Relaxed point defects in TaRh (Pmma)

Each is one defect in a periodic cell, named by the atoms that it adds and removes. Nearby atoms may have rearranged, and its site needn't be the most stable one. Unless it was free, the lattice is the bulk crystal's, which may come from another functional.

One Ta vacancy (Rh36Ta35), relaxed in r2SCAN:
71
Lattice="0 0 -9.6195 0 8.5427 4.8098 13.6999 0 0" pbc="T T T"
Ta 1.391 0 -8.593
Ta 5.459 0 -8.593
Rh 7.883 1.413 -8.183
Rh 12.667 1.413 -8.183
Ta 10.275 0 -7.516
Ta 10.275 2.78 -7.491
Ta 3.425 2.7 -6.769
Rh 1.167 1.407 -6.372
Rh 5.683 1.407 -6.372
Rh 1.163 4.278 -6.348
Rh 5.687 4.278 -6.348
Ta 8.023 0 -5.701
Ta 12.527 0 -5.701
Ta 7.96 2.785 -5.674
Ta 12.59 2.785 -5.674
Ta 8.036 5.611 -5.67
Ta 12.514 5.611 -5.67
Rh 10.275 7.115 -5.071
Rh 10.275 1.432 -5.042
Rh 10.275 4.262 -5.04
Rh 3.425 1.359 -4.553
Rh 3.425 4.243 -4.59
Rh 3.425 7.071 -4.553
Ta 1.106 0 -3.906
Ta 5.744 0 -3.906
Ta 1.173 2.76 -3.916
Ta 5.677 2.76 -3.916
Ta 1.201 5.594 -3.922
Ta 5.648 5.594 -3.922
Rh 7.883 7.129 -3.373
Rh 12.667 7.129 -3.373
Rh 7.961 4.272 -3.264
Rh 12.588 4.272 -3.264
Rh 8.015 1.424 -3.203
Rh 12.535 1.424 -3.203
Ta 10.275 0 -2.838
Ta 10.275 2.93 -2.737
Ta 10.275 5.762 -2.681
Ta 3.425 0 -2.089
Ta 3.425 2.788 -2.128
Ta 3.425 5.843 -1.959
Rh 1.167 7.135 -1.562
Rh 5.683 7.135 -1.562
Rh 1.163 4.264 -1.538
Rh 5.687 4.264 -1.538
Rh 1.068 1.41 -1.393
Rh 5.782 1.41 -1.393
Ta 8.036 2.932 -0.861
Ta 12.514 2.932 -0.861
Ta 7.96 5.757 -0.864
Ta 12.59 5.757 -0.864
Ta 8.05 0 -0.849
Ta 12.5 0 -0.849
Rh 10.275 1.428 -0.262
Rh 10.275 4.28 -0.23
Rh 10.275 7.111 -0.232
Rh 3.425 4.299 0.219
Rh 3.425 1.472 0.257
Rh 3.425 7.184 0.257
Ta 1.201 2.948 0.888
Ta 5.648 2.948 0.888
Ta 1.173 5.782 0.894
Ta 5.677 5.782 0.894
Rh 7.961 4.271 1.546
Rh 12.588 4.271 1.546
Rh 8.015 7.119 1.607
Rh 12.535 7.119 1.607
Ta 10.275 5.613 2.073
Ta 3.425 5.754 2.681
Rh 1.068 7.133 3.417
Rh 5.782 7.133 3.417

One Rh vacancy (Rh35Ta36), relaxed in r2SCAN:
71
Lattice="0 0 -9.6195 0 8.5427 4.8098 13.6999 0 0" pbc="T T T"
Rh 7.931 1.424 -8.091
Rh 12.619 1.424 -8.091
Ta 10.275 0.002 -7.478
Ta 10.275 2.846 -7.478
Ta 3.425 2.945 -6.832
Rh 1.234 1.424 -6.463
Rh 5.616 1.424 -6.463
Rh 1.13 4.279 -6.358
Rh 5.72 4.279 -6.358
Ta 7.982 0.03 -5.662
Ta 12.568 0.03 -5.662
Ta 7.982 2.817 -5.662
Ta 12.568 2.817 -5.662
Ta 8.036 5.655 -5.669
Ta 12.514 5.655 -5.669
Rh 10.275 1.424 -5.033
Rh 10.275 4.259 -5.027
Rh 10.275 7.115 -5.023
Rh 3.425 1.424 -4.571
Rh 3.425 4.266 -4.577
Rh 3.425 7.105 -4.524
Ta 1.231 8.533 -4.011
Ta 5.619 8.533 -4.011
Ta 1.182 0.016 -3.949
Ta 5.668 0.016 -3.949
Ta 1.182 2.832 -3.949
Ta 5.668 2.832 -3.949
Ta 1.143 5.678 -3.945
Ta 5.707 5.678 -3.945
Rh 7.95 7.132 -3.276
Rh 12.6 7.132 -3.276
Rh 7.992 1.424 -3.231
Rh 12.558 1.424 -3.231
Rh 7.972 4.268 -3.248
Rh 12.578 4.268 -3.248
Ta 10.275 2.857 -2.713
Ta 10.275 5.706 -2.699
Ta 3.425 5.566 -2.11
Ta 3.425 0.058 -2.004
Ta 3.425 2.789 -2.004
Ta 3.425 8.446 -2.022
Rh 1.095 1.424 -1.519
Rh 5.755 1.424 -1.519
Rh 1.109 4.275 -1.529
Rh 5.741 4.275 -1.529
Rh 1.13 7.111 -1.548
Rh 5.72 7.111 -1.548
Ta 8.036 5.735 -0.859
Ta 12.514 5.735 -0.859
Ta 8.047 2.862 -0.837
Ta 12.503 2.862 -0.837
Rh 10.275 1.424 -0.194
Rh 10.275 4.275 -0.213
Rh 10.275 7.131 -0.217
Rh 3.425 7.124 0.233
Rh 3.425 4.286 0.285
Ta 1.231 2.858 0.799
Ta 5.619 2.858 0.799
Ta 1.143 5.712 0.865
Ta 5.707 5.712 0.865
Rh 7.95 4.258 1.534
Rh 12.6 4.258 1.534
Rh 7.972 7.122 1.562
Rh 12.578 7.122 1.562
Ta 10.275 5.684 2.11
Ta 10.275 8.533 2.097
Ta 3.425 5.824 2.7
Rh 1.109 7.115 3.28
Rh 5.741 7.115 3.28
Ta 8.047 8.528 3.973
Ta 12.503 8.528 3.973
